Relaxed structures from a DFT study of CH3 on Se's site in free-standing monolayer 2H-WSe2

They can include metastable forms and reference structures, such as a clean host or a free molecule. Learned potentials proposed many of the starting structures, and made any amorphous part.

A slab (CH3Se71W36, charge +2, net moment 1 μB), relaxed in r2SCAN+rVV10:
111
Lattice="19.7951 0 0 -9.8975 17.143 0 0 0 19" pbc="T T F"
Se -0.031 1.922 7.496
Se 3.336 1.922 7.585
Se 6.61 1.905 7.63
Se 9.901 1.908 7.643
Se 13.199 1.908 7.641
Se 16.495 1.912 7.63
Se -1.656 4.759 7.63
Se 1.646 4.765 7.606
Se 4.952 4.774 7.632
Se 8.253 4.766 7.646
Se 11.548 4.761 7.647
Se 14.842 4.764 7.641
Se -3.301 7.615 7.641
Se -0.002 7.622 7.635
Se 3.303 7.615 7.646
Se 6.6 7.62 7.647
Se 9.894 7.621 7.65
Se 13.197 7.619 7.647
Se -4.951 10.471 7.643
Se -1.646 10.475 7.644
Se 1.653 10.472 7.644
Se 8.248 10.474 7.647
Se 11.545 10.47 7.646
Se -6.593 13.323 7.63
Se -3.297 13.326 7.64
Se 0.002 13.332 7.643
Se 3.304 13.332 7.644
Se 6.603 13.332 7.646
Se 9.888 13.324 7.632
Se -8.244 16.15 7.585
Se -4.936 16.183 7.609
Se -1.642 16.191 7.64
Se 1.652 16.188 7.644
Se 4.945 16.191 7.635
Se 8.243 16.192 7.606
Se 4.949 10.476 7.651
W -0.014 0.06 9.243
H 1.669 0.941 9.19
W 1.59 2.839 9.242
W 9.902 0.005 9.309
W 13.2 0.005 9.308
W 16.509 0 9.288
W -1.598 2.827 9.274
W 4.958 2.867 9.288
W 8.246 2.857 9.308
W 11.551 2.855 9.312
W 14.853 2.86 9.306
W 0.007 5.703 9.288
W 3.283 5.692 9.3
W 6.596 5.713 9.311
W 9.901 5.716 9.316
W 13.196 5.715 9.314
W 16.496 5.707 9.306
W -4.945 8.569 9.312
W -1.652 8.566 9.308
W 1.648 8.563 9.308
W 4.952 8.567 9.316
W 8.244 8.573 9.318
W 11.547 8.567 9.316
W -6.6 11.43 9.308
W -3.301 11.422 9.309
W 0.006 11.428 9.311
W 3.297 11.43 9.314
W 6.603 11.427 9.316
W 9.897 11.431 9.311
W -4.952 14.294 9.296
W -1.651 14.287 9.306
W 1.653 14.281 9.311
W 4.955 14.291 9.308
W 8.259 14.31 9.3
W 11.543 14.273 9.288
W -6.581 17.133 9.267
W -3.308 17.141 9.296
C 0.096 1.849 10.481
Se 3.282 1.919 10.942
H -0.835 2.386 10.93
Se -8.269 16.198 10.942
Se 6.589 1.902 10.966
Se 9.896 1.906 10.978
Se 13.205 1.905 10.977
Se 16.513 1.896 10.951
Se 1.62 4.699 10.955
Se -1.633 4.751 10.95
Se 4.938 4.756 10.969
Se 8.247 4.76 10.979
Se 11.549 4.758 10.982
Se 14.85 4.76 10.979
Se -3.296 7.612 10.977
Se -0.001 7.604 10.968
Se 3.293 7.599 10.973
Se 6.596 7.613 10.985
Se 9.896 7.62 10.985
Se 13.201 7.619 10.982
Se -4.951 10.476 10.978
Se -1.647 10.473 10.975
Se 1.65 10.468 10.979
Se 4.948 10.477 10.982
Se 8.252 10.48 10.985
Se 11.548 10.477 10.979
Se -6.601 13.342 10.966
Se -3.305 13.334 10.969
Se -0.002 13.334 10.977
Se 3.307 13.337 10.979
Se 6.613 13.348 10.973
Se 9.897 13.345 10.969
Se -4.96 16.197 10.964
Se -1.654 16.195 10.969
Se 1.654 16.189 10.975
Se 4.962 16.199 10.968
Se 8.288 16.248 10.955
H 0.439 1.653 11.504

A slab (CH3Se71W36, charge +1), relaxed in r2SCAN+rVV10:
111
Lattice="19.7951 0 0 -9.8975 17.143 0 0 0 19" pbc="T T F"
Se -0.029 1.922 7.498
Se 3.336 1.921 7.587
Se 6.611 1.908 7.634
Se 9.903 1.907 7.645
Se 13.197 1.907 7.645
Se 16.494 1.913 7.631
Se -1.658 4.759 7.631
Se 1.647 4.768 7.611
Se 4.955 4.774 7.635
Se 8.251 4.765 7.648
Se 14.844 4.763 7.642
Se -3.301 7.617 7.645
Se 0 7.623 7.636
Se 3.301 7.615 7.647
Se -4.948 10.47 7.645
Se -1.648 10.474 7.646
Se 1.654 10.475 7.648
Se 11.546 10.471 7.648
Se -6.595 13.321 7.634
Se -3.295 13.328 7.642
Se 0.004 13.331 7.646
Se 3.302 13.331 7.648
Se 6.603 13.333 7.647
Se 9.891 13.322 7.635
Se -8.244 16.151 7.587
Se -4.934 16.182 7.614
Se -1.643 16.19 7.642
Se 1.652 16.19 7.646
Se 4.946 16.188 7.636
Se 8.241 16.19 7.611
Se 11.548 4.764 7.65
Se 6.6 7.622 7.651
Se 9.897 7.619 7.652
Se 13.195 7.617 7.65
Se 4.952 10.474 7.653
Se 8.246 10.473 7.651
W -0.014 0.059 9.243
H 1.669 0.941 9.19
W 1.591 2.839 9.243
W 6.593 0.001 9.298
W 9.9 0.003 9.31
W 13.203 0.001 9.309
W 16.505 0.003 9.288
W -1.597 2.827 9.274
W 4.954 2.866 9.29
W 8.25 2.857 9.31
W 11.55 2.858 9.314
W 14.852 2.86 9.307
W 0.002 5.705 9.289
W 3.288 5.694 9.301
W 6.598 5.715 9.312
W 9.898 5.715 9.317
W 13.2 5.712 9.316
W 16.496 5.708 9.307
W -4.948 8.568 9.314
W -1.648 8.565 9.309
W 1.649 8.564 9.309
W 4.948 8.566 9.317
W 8.249 8.571 9.319
W 11.547 8.57 9.317
W -6.597 11.427 9.31
W -3.301 11.425 9.31
W 0.002 11.426 9.312
W 3.302 11.427 9.315
W 6.603 11.432 9.317
W 9.896 11.429 9.312
W -4.953 14.29 9.298
W -1.649 14.285 9.308
W 1.653 14.285 9.312
W 4.955 14.29 9.309
W 8.26 14.305 9.301
W 11.543 14.277 9.29
W -6.581 17.133 9.269
C 0.098 1.848 10.479
Se 3.28 1.918 10.943
H -0.834 2.386 10.926
Se -8.269 16.2 10.943
Se 6.59 1.904 10.966
Se 9.898 1.905 10.978
Se 13.203 1.904 10.975
Se 16.514 1.897 10.95
Se 1.62 4.702 10.952
Se -1.635 4.75 10.95
Se 4.941 4.756 10.969
Se 8.246 4.759 10.979
Se 11.549 4.761 10.982
Se 14.852 4.758 10.979
Se -3.295 7.614 10.975
Se 0.002 7.604 10.969
Se 3.292 7.599 10.974
Se 6.597 7.616 10.984
Se 9.898 7.618 10.985
Se 13.199 7.618 10.982
Se -4.948 10.475 10.978
Se -1.649 10.472 10.975
Se 1.65 10.47 10.978
Se 4.951 10.475 10.982
Se 8.25 10.479 10.984
Se 11.548 10.479 10.979
Se -6.602 13.341 10.966
Se -3.304 13.336 10.969
Se 0 13.333 10.976
Se 3.305 13.336 10.978
Se 9.899 13.343 10.968
Se 6.612 13.35 10.973
Se -4.958 16.196 10.962
Se -1.655 16.193 10.969
Se 1.653 16.192 10.975
Se 4.963 16.196 10.969
Se 8.286 16.246 10.952
H 0.439 1.651 11.502

A slab (CH3Se71W36, charge +1), relaxed in r2SCAN+rVV10:
111
Lattice="19.7951 0 0 -9.8975 17.143 0 0 0 19" pbc="T T F"
Se -0.014 1.92 7.497
Se 3.321 1.931 7.615
Se 6.608 1.906 7.638
Se 9.901 1.907 7.641
Se 13.194 1.906 7.63
Se 16.485 1.904 7.599
Se -1.65 4.772 7.61
Se 1.651 4.762 7.62
Se 4.953 4.769 7.638
Se 8.251 4.765 7.646
Se 11.548 4.764 7.642
Se 14.845 4.767 7.63
Se -3.301 7.617 7.64
Se -0.001 7.626 7.631
Se 3.3 7.616 7.645
Se 6.602 7.62 7.645
Se 9.9 7.619 7.647
Se 13.197 7.62 7.646
Se -4.949 10.471 7.646
Se -1.652 10.476 7.644
Se 1.649 10.475 7.642
Se 4.95 10.474 7.644
Se 8.249 10.472 7.644
Se 11.549 10.472 7.646
Se -6.597 13.323 7.64
Se -3.301 13.33 7.644
Se -0.002 13.331 7.642
Se 3.298 13.33 7.639
Se 6.6 13.33 7.634
Se 9.898 13.321 7.632
Se -8.242 16.155 7.594
Se -4.941 16.185 7.625
Se -1.649 16.19 7.643
Se 1.647 16.189 7.638
Se 4.942 16.186 7.621
Se 8.242 16.184 7.597
W -0.013 0.048 9.241
H 1.647 0.948 9.242
W -1.608 2.833 9.239
W 6.591 0.002 9.304
W 9.898 0.003 9.306
W 13.202 0.002 9.295
W 16.501 0.004 9.269
W 1.578 2.849 9.271
W 4.961 2.866 9.302
W 8.252 2.857 9.308
W 11.552 2.857 9.305
W 14.855 2.859 9.285
W -3.291 5.702 9.296
W -0.002 5.707 9.284
W 3.293 5.7 9.304
W 6.598 5.715 9.311
W 9.901 5.714 9.312
W 13.201 5.712 9.306
W -4.946 8.566 9.312
W -1.651 8.565 9.305
W 1.646 8.567 9.305
W 4.951 8.568 9.31
W 8.25 8.57 9.313
W 11.549 8.57 9.314
W -6.598 11.427 9.312
W -3.303 11.426 9.311
W -0.001 11.427 9.308
W 3.3 11.427 9.307
W 6.602 11.43 9.307
W 9.898 11.427 9.308
W -4.955 14.29 9.304
W -1.652 14.285 9.308
W 1.65 14.286 9.305
W 4.952 14.289 9.296
W 8.257 14.296 9.288
W 11.54 14.283 9.296
W -6.591 17.129 9.284
C -0.159 1.841 10.473
Se 16.536 1.909 10.927
H 0.817 2.316 10.911
Se -1.627 4.705 10.942
Se 8.269 16.229 10.934
Se 3.304 1.915 10.955
Se 6.602 1.904 10.972
Se 9.905 1.905 10.973
Se 13.214 1.905 10.962
Se 1.625 4.751 10.955
Se 4.946 4.762 10.975
Se 8.25 4.761 10.976
Se 11.554 4.759 10.974
Se 14.858 4.752 10.963
Se -3.292 7.601 10.971
Se -0.004 7.605 10.965
Se 3.295 7.612 10.969
Se 6.599 7.619 10.978
Se 9.9 7.618 10.98
Se 13.201 7.613 10.978
Se -4.948 10.472 10.978
Se -1.65 10.471 10.973
Se 1.649 10.473 10.973
Se 4.951 10.478 10.973
Se 8.248 10.479 10.976
Se 11.547 10.477 10.978
Se -6.606 13.34 10.971
Se -3.304 13.335 10.972
Se 0.001 13.334 10.973
Se 3.305 13.338 10.968
Se 6.608 13.348 10.962
Se 9.892 13.341 10.964
Se -8.284 16.207 10.961
Se -4.958 16.194 10.97
Se -1.652 16.192 10.97
Se 1.657 16.193 10.967
Se 4.965 16.2 10.953
H -0.493 1.675 11.503

A slab (CH3Se71W36, charge +1), relaxed in r2SCAN+rVV10:
111
Lattice="19.7951 0 0 -9.8975 17.143 0 0 0 19" pbc="T T F"
Se 0.001 1.915 7.502
Se 6.595 1.907 7.546
Se 9.898 1.906 7.541
Se 13.202 1.907 7.545
Se 4.948 4.761 7.548
Se 8.248 4.764 7.544
Se 11.548 4.764 7.543
Se 14.848 4.761 7.547
Se -3.299 7.611 7.547
Se 0.001 7.607 7.547
Se 3.301 7.611 7.548
Se 6.6 7.618 7.545
Se 9.898 7.62 7.542
Se 13.196 7.618 7.544
Se -4.951 10.474 7.542
Se -1.65 10.47 7.542
Se 1.651 10.47 7.542
Se 4.953 10.474 7.542
Se 8.25 10.477 7.543
Se 11.547 10.477 7.543
Se -6.604 13.337 7.542
Se -3.301 13.331 7.54
Se 0.001 13.33 7.538
Se 3.303 13.331 7.539
Se 6.606 13.337 7.542
Se 9.899 13.336 7.542
Se -8.262 16.203 7.548
Se -4.951 16.191 7.54
Se -1.65 16.191 7.539
Se 1.652 16.191 7.539
Se 4.952 16.19 7.539
Se 8.264 16.203 7.548
Se 3.291 1.912 7.552
Se 16.506 1.912 7.551
Se -1.651 4.739 7.564
Se 1.654 4.739 7.564
W 3.297 0.001 9.206
W 6.596 -0.001 9.207
W 9.898 0 9.204
W 13.201 -0.001 9.206
W 16.5 0.001 9.206
W 0.001 0.063 9.205
W -1.619 2.818 9.218
W 1.621 2.817 9.219
W 4.948 2.861 9.217
W 8.249 2.858 9.208
W 11.548 2.858 9.208
W 14.849 2.861 9.216
W 0.001 5.704 9.217
W 3.306 5.708 9.22
W 6.599 5.713 9.213
W 9.898 5.716 9.209
W 13.198 5.713 9.212
W 16.491 5.708 9.219
W -4.95 8.57 9.21
W -1.648 8.565 9.21
W 1.65 8.565 9.21
W 4.951 8.57 9.21
W 8.25 8.572 9.209
W 11.547 8.572 9.209
W -6.6 11.431 9.208
W -3.3 11.426 9.206
W 0.001 11.425 9.205
W 3.302 11.426 9.205
W 6.602 11.431 9.207
W 9.898 11.431 9.209
W -4.951 14.286 9.205
W -1.65 14.284 9.203
W 1.651 14.284 9.203
W 4.953 14.286 9.205
W 8.257 14.292 9.21
W 11.54 14.292 9.21
C 0.001 1.807 10.603
Se 3.314 1.888 10.879
Se 6.604 1.901 10.874
Se 9.899 1.903 10.872
Se 13.193 1.901 10.874
Se 16.483 1.888 10.878
Se -1.65 4.765 10.879
Se 1.651 4.765 10.879
Se 4.956 4.763 10.886
Se 8.251 4.762 10.876
Se 11.546 4.761 10.875
Se 14.841 4.763 10.885
Se -3.301 7.622 10.878
Se 0.001 7.618 10.878
Se 3.302 7.622 10.878
Se 6.602 7.621 10.876
Se 9.898 7.62 10.876
Se 13.195 7.62 10.876
Se -4.95 10.478 10.873
Se -1.649 10.475 10.871
Se 1.651 10.475 10.871
Se 4.952 10.478 10.873
Se 8.249 10.478 10.874
Se 11.547 10.478 10.874
Se -6.601 13.337 10.873
Se -3.299 13.332 10.869
Se 0.001 13.332 10.869
Se 3.301 13.332 10.869
Se 6.602 13.337 10.872
Se 9.898 13.335 10.877
Se -8.256 16.206 10.87
Se -4.948 16.187 10.872
Se -1.648 16.188 10.87
Se 1.65 16.188 10.869
Se 4.95 16.187 10.871
Se 8.258 16.206 10.869
H -0.864 2.471 10.964
H 0.867 2.471 10.964
H 0.002 1.175 11.498

A slab (CH3Se71W36, net moment 1 μB), relaxed in r2SCAN+rVV10:
111
Lattice="19.7951 0 0 -9.8975 17.143 0 0 0 19" pbc="T T F"
Se -0.007 1.908 7.434
Se 6.584 1.903 7.448
Se 9.884 1.902 7.429
Se 13.175 1.899 7.409
Se 16.447 1.884 7.358
Se -1.656 4.806 7.352
Se 8.237 4.76 7.438
Se 11.533 4.763 7.418
Se 14.834 4.769 7.399
Se -3.303 7.632 7.407
Se 0.011 7.612 7.428
Se 3.3 7.604 7.445
Se 6.594 7.615 7.443
Se 9.889 7.621 7.431
Se 13.189 7.626 7.416
Se -4.948 10.48 7.422
Se -1.643 10.477 7.424
Se 1.657 10.472 7.436
Se 4.954 10.476 7.444
Se 8.246 10.48 7.441
Se 11.543 10.481 7.43
Se -6.595 13.336 7.433
Se -3.296 13.334 7.431
Se 0.005 13.331 7.432
Se 3.307 13.332 7.439
Se 6.613 13.345 7.449
Se 9.895 13.341 7.442
Se -4.95 16.194 7.443
Se -1.652 16.19 7.436
Se 1.65 16.186 7.429
Se 4.96 16.186 7.433
Se 3.269 1.91 7.479
Se 1.659 4.711 7.467
Se 4.943 4.751 7.452
Se -8.252 16.204 7.47
Se 8.295 16.217 7.471
W 18.083 2.896 8.954
W 9.899 -0.002 9.096
W 13.199 0.003 9.087
W 16.507 0.016 9.09
W 4.946 2.856 9.125
W 8.243 2.855 9.103
W 11.541 2.857 9.085
W 14.834 2.857 9.055
W -3.297 5.718 9.058
W -0.007 5.694 9.082
W 3.302 5.703 9.119
W 6.594 5.711 9.111
W 9.894 5.715 9.094
W 13.19 5.717 9.074
W -4.95 8.57 9.081
W -1.652 8.566 9.082
W 1.649 8.566 9.101
W 4.948 8.569 9.108
W 8.247 8.572 9.103
W 11.545 8.572 9.09
W -6.594 11.426 9.093
W -3.296 11.424 9.09
W 0.003 11.425 9.095
W 3.302 11.428 9.105
W 6.602 11.434 9.109
W 9.899 11.432 9.103
W -8.242 14.272 9.106
W -4.943 14.283 9.101
W -1.645 14.282 9.097
W 1.654 14.285 9.098
W 4.954 14.29 9.105
W 8.263 14.3 9.118
W -6.589 17.132 9.124
W -3.298 17.138 9.108
W 0.045 0.067 9.161
W 1.596 2.807 9.155
Se 13.202 1.913 10.743
Se 16.511 1.933 10.711
Se -1.653 4.713 10.716
Se 11.552 4.763 10.749
Se 14.848 4.762 10.722
Se -3.3 7.605 10.741
Se -0.011 7.603 10.749
Se 13.199 7.614 10.747
C 0.21 1.6 10.807
Se 3.305 1.893 10.79
Se 6.606 1.898 10.777
Se 9.903 1.904 10.759
H 0.528 2.69 10.822
Se 1.636 4.774 10.778
Se 4.952 4.762 10.787
Se 8.253 4.761 10.767
Se 3.295 7.62 10.773
Se 6.6 7.62 10.772
Se 9.901 7.618 10.761
Se -4.944 10.467 10.753
Se -1.649 10.466 10.754
Se 1.647 10.472 10.766
Se 4.951 10.478 10.771
Se 8.251 10.477 10.77
Se 11.552 10.472 10.76
Se -6.587 13.319 10.765
Se -3.292 13.324 10.76
Se 0.004 13.329 10.762
Se 3.302 13.337 10.768
Se 6.603 13.344 10.774
Se 9.903 13.33 10.777
Se -8.221 16.15 10.78
Se -4.934 16.178 10.78
Se -1.64 16.185 10.765
Se 1.657 16.194 10.758
Se 4.957 16.207 10.756
Se 8.261 16.225 10.775
H -0.8 1.779 11.178
H 0.789 1.207 11.648

A slab (CH3Se71W36, net moment 1 μB), relaxed in r2SCAN+rVV10:
111
Lattice="19.7951 0 0 -9.8975 17.143 0 0 0 19" pbc="T T F"
Se -0.08 1.951 7.488
Se 3.301 1.888 7.623
Se 6.602 1.894 7.643
Se 16.468 1.923 7.636
Se -1.679 4.777 7.636
Se 1.636 4.769 7.607
Se 4.94 4.755 7.645
Se 14.827 4.773 7.648
Se -0.003 7.623 7.642
Se -6.587 13.335 7.643
Se 9.899 13.344 7.645
Se -4.87 16.145 7.564
Se -8.232 16.197 7.624
Se 4.943 16.191 7.642
Se 8.235 16.199 7.607
Se 9.896 1.904 7.653
Se 13.184 1.909 7.653
Se 8.239 4.761 7.659
Se 11.535 4.768 7.659
Se -3.309 7.627 7.653
Se 3.298 7.609 7.656
Se 6.594 7.619 7.659
Se 9.888 7.624 7.66
Se 13.185 7.627 7.659
Se -4.949 10.478 7.653
Se -1.642 10.471 7.652
Se 1.658 10.471 7.655
Se 4.953 10.474 7.66
Se 8.246 10.48 7.659
Se 11.544 10.485 7.659
Se -3.28 13.317 7.652
Se 0.015 13.325 7.651
Se 3.308 13.329 7.655
Se 6.607 13.339 7.657
Se -1.626 16.182 7.652
Se 1.658 16.186 7.652
W -0.057 0.113 9.246
H 1.579 0.993 9.198
W 1.522 2.85 9.246
W 9.912 -0.002 9.317
W 13.2 0.002 9.315
W 16.5 0.008 9.292
W -1.631 2.846 9.277
W 4.946 2.848 9.296
W 8.241 2.848 9.317
W 11.539 2.86 9.321
W 14.832 2.871 9.313
W -0.005 5.707 9.292
W 3.273 5.685 9.306
W 6.584 5.71 9.319
W 9.886 5.718 9.324
W 13.187 5.72 9.323
W 16.476 5.72 9.313
W -1.65 8.567 9.315
W 1.647 8.562 9.315
W 4.945 8.566 9.324
W 8.242 8.575 9.326
W 11.538 8.579 9.325
W 14.839 8.576 9.321
W -6.594 11.439 9.317
W -3.291 11.417 9.317
W 0.008 11.422 9.319
W 3.306 11.425 9.322
W 6.601 11.435 9.324
W 9.894 11.443 9.319
W -8.241 14.293 9.296
W -4.927 14.299 9.305
W -1.632 14.275 9.315
W 1.659 14.282 9.319
W 4.956 14.292 9.316
W 8.26 14.323 9.307
W -6.436 17.049 9.278
W -3.3 17.117 9.305
C 0.036 1.883 10.496
Se 3.247 1.888 10.918
H -0.891 2.418 10.946
Se -8.259 16.244 10.918
Se 6.581 1.891 10.97
Se 9.891 1.902 10.984
Se 13.191 1.907 10.981
Se 16.489 1.905 10.955
Se 1.607 4.699 10.964
Se 4.926 4.738 10.971
Se -1.653 4.767 10.955
Se 8.233 4.755 10.982
Se 11.536 4.765 10.987
Se 14.837 4.767 10.987
Se -3.304 7.623 10.981
Se -0.001 7.602 10.973
Se 3.288 7.591 10.977
Se 6.59 7.612 10.988
Se 9.889 7.624 10.991
Se 13.189 7.627 10.987
Se -4.95 10.483 10.984
Se -1.642 10.468 10.984
Se 1.655 10.466 10.984
Se 4.952 10.474 10.989
Se 8.249 10.487 10.989
Se 11.546 10.493 10.982
Se -3.289 13.325 10.974
Se 0.011 13.327 10.985
Se 3.311 13.334 10.984
Se -6.595 13.355 10.97
Se 6.617 13.357 10.977
Se 9.907 13.365 10.971
Se -4.896 16.16 11.028
Se -1.638 16.186 10.974
Se 1.66 16.188 10.984
Se 4.963 16.2 10.973
Se 8.282 16.259 10.964
H 0.39 1.68 11.512

A slab (CH3Se71W36, net moment 1 μB), relaxed in r2SCAN+rVV10:
111
Lattice="19.7951 0 0 -9.8975 17.143 0 0 0 19" pbc="T T F"
Se 0.011 1.928 7.514
Se 3.371 1.872 7.553
Se 6.616 1.898 7.648
Se 9.905 1.901 7.643
Se 13.195 1.907 7.634
Se 16.483 1.908 7.593
Se 1.656 4.729 7.639
Se 4.957 4.75 7.635
Se -1.721 4.801 7.584
Se 8.251 4.76 7.643
Se 11.538 4.766 7.645
Se 14.819 4.774 7.635
Se -3.318 7.637 7.644
Se -0.008 7.617 7.621
Se 3.296 7.608 7.635
Se 6.598 7.616 7.646
Se 9.894 7.624 7.648
Se 13.186 7.63 7.648
Se -1.652 10.471 7.646
Se 1.649 10.466 7.645
Se 4.951 10.473 7.64
Se 8.249 10.481 7.643
Se 11.545 10.484 7.649
Se -6.599 13.339 7.643
Se -3.291 13.325 7.644
Se 0.005 13.325 7.643
Se 3.302 13.328 7.638
Se 6.604 13.338 7.632
Se 9.904 13.342 7.636
Se -8.234 16.2 7.617
Se -4.926 16.173 7.634
Se -1.637 16.182 7.641
Se 1.654 16.186 7.639
Se 4.949 16.189 7.623
Se 8.261 16.205 7.609
Se -4.956 10.484 7.65
W 0.017 0.082 9.245
W -1.654 2.862 9.248
W 3.321 0.015 9.283
W 13.205 0 9.296
W 16.504 0.017 9.27
W 1.761 2.694 9.251
W 4.938 2.834 9.301
W 8.261 2.857 9.309
W 11.551 2.857 9.307
W 14.855 2.861 9.289
H -0.082 3.871 9.258
W -0.065 5.723 9.287
W 3.315 5.703 9.292
W 6.599 5.703 9.307
W 9.892 5.717 9.312
W 13.183 5.722 9.309
W 16.467 5.723 9.3
W 1.64 8.549 9.302
W -1.65 8.562 9.307
W 4.942 8.567 9.305
W 8.245 8.577 9.311
W 11.541 8.579 9.315
W 14.835 8.581 9.315
W -6.604 11.44 9.314
W -3.299 11.426 9.313
W 0.001 11.42 9.309
W 3.303 11.424 9.305
W 6.6 11.435 9.304
W 9.895 11.441 9.308
W -8.249 14.311 9.298
W -4.941 14.279 9.306
W -1.642 14.28 9.309
W 1.657 14.281 9.305
W 4.955 14.289 9.296
W 8.257 14.304 9.288
W -3.286 17.131 9.305
W 0.008 17.138 9.307
C -0.148 1.858 10.472
Se 16.53 1.91 10.942
H 0.678 2.54 10.873
Se 1.651 4.714 10.916
Se 8.284 16.244 10.925
Se -8.272 16.254 10.942
Se 3.334 1.857 11.013
Se 6.606 1.898 10.963
Se 9.908 1.9 10.974
Se 13.213 1.905 10.961
Se -1.696 4.741 10.979
Se 4.945 4.747 10.966
Se 8.246 4.759 10.977
Se 11.541 4.761 10.975
Se 14.831 4.758 10.965
Se -3.309 7.621 10.973
Se -0.005 7.599 10.978
Se 3.293 7.6 10.965
Se 6.592 7.615 10.969
Se 9.89 7.624 10.978
Se 13.188 7.624 10.98
Se -4.955 10.486 10.98
Se -1.648 10.467 10.974
Se 1.652 10.462 10.966
Se 4.951 10.475 10.969
Se 8.245 10.487 10.973
Se 11.54 10.489 10.977
Se -3.293 13.331 10.975
Se 0.009 13.327 10.973
Se 3.31 13.333 10.966
Se -6.607 13.356 10.971
Se 6.61 13.353 10.96
Se 9.897 13.36 10.962
Se -4.945 16.184 10.961
Se -1.639 16.185 10.974
Se 1.664 16.188 10.967
Se 4.971 16.201 10.951
H -0.457 1.583 11.486

A slab (CH3Se71W36, net moment 1 μB), relaxed in r2SCAN+rVV10:
111
Lattice="19.7951 0 0 -9.8975 17.143 0 0 0 19" pbc="T T F"
Se -0.007 1.902 7.435
Se 6.582 1.899 7.446
Se 9.884 1.898 7.428
Se 13.174 1.895 7.408
Se 16.447 1.88 7.358
Se -1.656 4.801 7.351
Se 8.236 4.756 7.437
Se 11.532 4.758 7.417
Se 14.833 4.765 7.397
Se -3.304 7.627 7.406
Se 0.01 7.607 7.427
Se 3.299 7.599 7.444
Se 6.593 7.611 7.442
Se 9.888 7.617 7.428
Se 13.188 7.622 7.413
Se -4.949 10.475 7.42
Se -1.644 10.472 7.422
Se 1.657 10.468 7.435
Se 4.953 10.472 7.443
Se 8.245 10.476 7.439
Se 11.541 10.477 7.428
Se -6.595 13.331 7.43
Se -3.297 13.33 7.429
Se 0.005 13.327 7.43
Se 3.307 13.327 7.437
Se 6.612 13.341 7.448
Se 9.894 13.337 7.44
Se -4.95 16.19 7.441
Se -1.652 16.186 7.434
Se 1.649 16.182 7.428
Se 4.96 16.182 7.432
Se 3.267 1.906 7.479
Se 1.658 4.706 7.467
Se 4.941 4.747 7.451
Se -8.253 16.2 7.469
Se 8.294 16.213 7.471
W 18.083 2.891 8.955
W 13.198 -0.001 9.086
W 16.506 0.012 9.09
W 4.945 2.852 9.125
W 8.243 2.85 9.101
W 11.54 2.853 9.083
W 14.833 2.853 9.054
W -3.299 5.713 9.056
W -0.008 5.69 9.082
W 3.301 5.699 9.119
W 6.593 5.707 9.11
W 9.893 5.71 9.092
W 13.189 5.713 9.072
W -1.653 8.562 9.08
W 1.648 8.562 9.1
W 4.947 8.565 9.107
W 8.246 8.567 9.101
W 11.544 8.568 9.088
W 14.845 8.566 9.079
W -6.595 11.421 9.09
W -3.297 11.42 9.088
W 0.002 11.42 9.094
W 3.301 11.424 9.104
W 6.601 11.43 9.107
W 9.898 11.427 9.101
W -4.944 14.279 9.099
W -1.646 14.278 9.095
W 1.653 14.28 9.097
W 4.953 14.286 9.104
W 8.262 14.295 9.117
W 11.553 14.267 9.104
W -6.59 17.127 9.123
W -3.299 17.134 9.107
W 0.001 17.137 9.094
W 0.046 0.062 9.162
W 1.595 2.803 9.157
Se 13.201 1.909 10.741
Se 16.51 1.929 10.711
Se -1.655 4.71 10.715
Se 11.551 4.758 10.747
Se 14.846 4.758 10.721
Se -3.301 7.601 10.739
Se -0.013 7.599 10.748
Se 13.198 7.61 10.745
C 0.208 1.594 10.811
Se 3.304 1.887 10.79
Se 6.606 1.893 10.775
Se 9.902 1.9 10.758
H 0.53 2.683 10.826
Se 1.635 4.77 10.778
Se 4.951 4.757 10.786
Se 8.252 4.756 10.765
Se 3.294 7.617 10.772
Se 6.599 7.616 10.77
Se 9.901 7.614 10.759
Se -4.945 10.463 10.751
Se -1.65 10.461 10.752
Se 1.646 10.468 10.764
Se 4.95 10.474 10.77
Se 8.251 10.472 10.768
Se 11.552 10.468 10.757
Se -6.587 13.314 10.763
Se -3.293 13.319 10.758
Se 0.003 13.325 10.76
Se 3.301 13.332 10.767
Se 6.603 13.339 10.773
Se 9.903 13.325 10.775
Se -8.22 16.143 10.779
Se -4.934 16.173 10.778
Se -1.641 16.18 10.763
Se 1.656 16.19 10.756
Se 4.956 16.202 10.755
Se 8.261 16.219 10.775
H -0.801 1.773 11.185
H 0.79 1.199 11.649
